Relaxed structures: R-3 ZnPdF6(01-12) on Pbca HfO2(010)

1 cell of ZnPdF6(01-12) on 1 of HfO2(010), with [2-1-10] along [100]; the film is strained by +3.5% and −2.5% in the plane and +0.3% along its normal. The learned potential PET-MAD placed the film on the substrate, for up to three pairs of terminations. DFT then relaxed up to 6 Å on each side of the interface, with the rest of the substrate held and the rest of the film rigid, and the same atoms of each slab alone.

The interface (36 F, 16 Hf, 32 O, 6 Pd and 6 Zn atoms), relaxed in r2SCAN+rVV10:
96
Lattice="5.037 0 0 0 5.2138 0 0 0 56" pbc="T T F"
O 2.057 3.417 7.417
O 4.573 4.408 7.42
Hf 3.691 2.945 8.426
Hf 1.172 4.876 8.425
O 2.486 1.197 9.233
O 5.004 1.41 9.234
O 0.038 3.901 9.846
O 2.557 3.921 9.846
Hf 3.79 0.232 10.681
Hf 1.271 2.375 10.681
O 0.634 0.657 11.624
O 3.152 1.951 11.625
O 0.655 3.249 12.44
O 3.173 4.573 12.439
Hf 3.807 2.79 13.381
Hf 1.288 5.031 13.381
O 5.025 1.242 14.294
O 2.506 1.365 14.294
O 2.531 3.849 14.763
O 0.012 3.972 14.763
Hf 3.749 0.183 15.677
Hf 1.23 2.424 15.677
O 1.856 0.645 16.611
O 4.375 1.962 16.611
O 1.856 3.252 17.43
O 4.375 4.569 17.43
Hf 3.749 2.79 18.364
Hf 1.23 5.031 18.364
O 2.531 1.242 19.278
O 0.012 1.365 19.278
O 5.025 3.849 19.747
O 2.506 3.972 19.747
Hf 3.807 0.183 20.661
Hf 1.288 2.424 20.661
O 0.653 0.651 21.616
O 3.188 1.972 21.579
O 0.659 3.262 22.417
O 3.157 4.563 22.403
Hf 3.806 2.827 23.339
Hf 1.278 5.012 23.37
O 2.564 1.325 24.182
O 0.014 1.302 24.271
O 2.53 3.827 24.771
O 5.017 4.005 24.764
Hf 1.238 2.337 25.625
Hf 3.72 0.284 25.652
O 2.119 0.91 26.581
O 4.696 1.656 26.771
F 1.263 3.782 27.191
F 3.757 4.716 28.037
F 2.94 2.275 28.627
Zn 4.76 1.457 28.686
Pd 2.152 3.962 28.899
F 1.284 0.42 29.273
F 0.605 3.102 29.595
F 4.135 1.263 30.646
F 3.03 4.028 30.583
F 1.446 1.966 31.871
F 0.673 4.619 31.882
Pd 4.879 1.048 32.405
Zn 2.358 3.652 32.435
F 3.29 0.121 32.965
F 4.037 2.689 32.956
F 0.605 0.815 34.156
F 1.603 3.442 34.248
F 3.2 1.571 35.448
F 3.951 4.138 35.439
Zn 4.878 0.603 35.999
Pd 2.361 3.209 36.001
F 0.771 2.279 36.559
F 1.519 4.847 36.55
F 3.123 2.973 37.75
F 4.121 0.386 37.842
F 1.433 1.082 39.033
F 0.681 3.729 39.042
Pd 4.879 0.153 39.594
Zn 2.359 2.761 39.593
F 4.037 1.791 40.144
F 3.29 4.436 40.153
F 0.605 5.131 41.344
F 1.603 2.544 41.436
F 3.2 0.673 42.636
F 3.951 3.24 42.627
Pd 2.364 2.313 43.178
Zn 4.868 4.917 43.219
F 1.518 3.945 43.749
F 0.789 1.373 43.767
F 3.172 2.074 44.904
F 4.143 4.696 45.071
F 1.409 0.248 46.392
F 0.72 2.845 46.37
Zn 2.419 1.896 46.698
Pd 4.864 4.475 46.894
F 3.948 0.875 47.428
F 3.288 3.488 47.422
F 0.515 4.272 48.607

The strained slab of R-3 ZnPdF6(01-12) alone (36 F, 6 Pd and 6 Zn atoms), relaxed in r2SCAN+rVV10:
48
Lattice="5.037 0 0 0 5.2138 0 0 0 35.84" pbc="T T F"
F 1.696 4.335 7.112
F 3.288 2.512 8.297
F 3.961 5.108 8.313
Pd 2.379 4.129 8.829
Zn 4.823 1.499 9.026
F 1.49 0.548 9.336
F 0.793 3.148 9.322
F 3.09 3.898 10.648
F 4.075 1.31 10.82
F 1.413 2.016 11.953
F 0.688 4.664 11.977
Pd 4.881 1.078 12.543
Zn 2.376 3.687 12.494
F 3.299 0.148 13.088
F 4.047 2.716 13.079
F 0.614 0.843 14.278
F 1.612 3.469 14.371
F 3.209 1.598 15.571
F 3.961 4.165 15.561
Zn 4.887 0.63 16.121
Pd 2.37 3.236 16.123
F 0.781 2.306 16.682
F 1.528 4.874 16.673
F 3.132 3 17.872
F 4.13 0.413 17.965
F 1.442 1.109 19.155
F 0.691 3.756 19.165
Pd 4.889 0.181 19.717
Zn 2.369 2.788 19.715
F 4.047 1.818 20.267
F 3.299 4.464 20.276
F 0.614 5.158 21.466
F 1.612 2.571 21.559
F 3.961 3.267 22.749
F 3.209 0.7 22.759
Pd 2.374 2.34 23.301
Zn 4.878 4.944 23.342
F 0.799 1.401 23.89
F 1.527 3.972 23.872
F 3.181 2.101 25.027
F 4.153 4.723 25.194
F 1.418 0.275 26.514
F 0.729 2.872 26.492
Zn 2.429 1.923 26.821
Pd 4.873 4.502 27.016
F 3.297 3.515 27.544
F 3.957 0.902 27.55
F 0.524 4.299 28.73
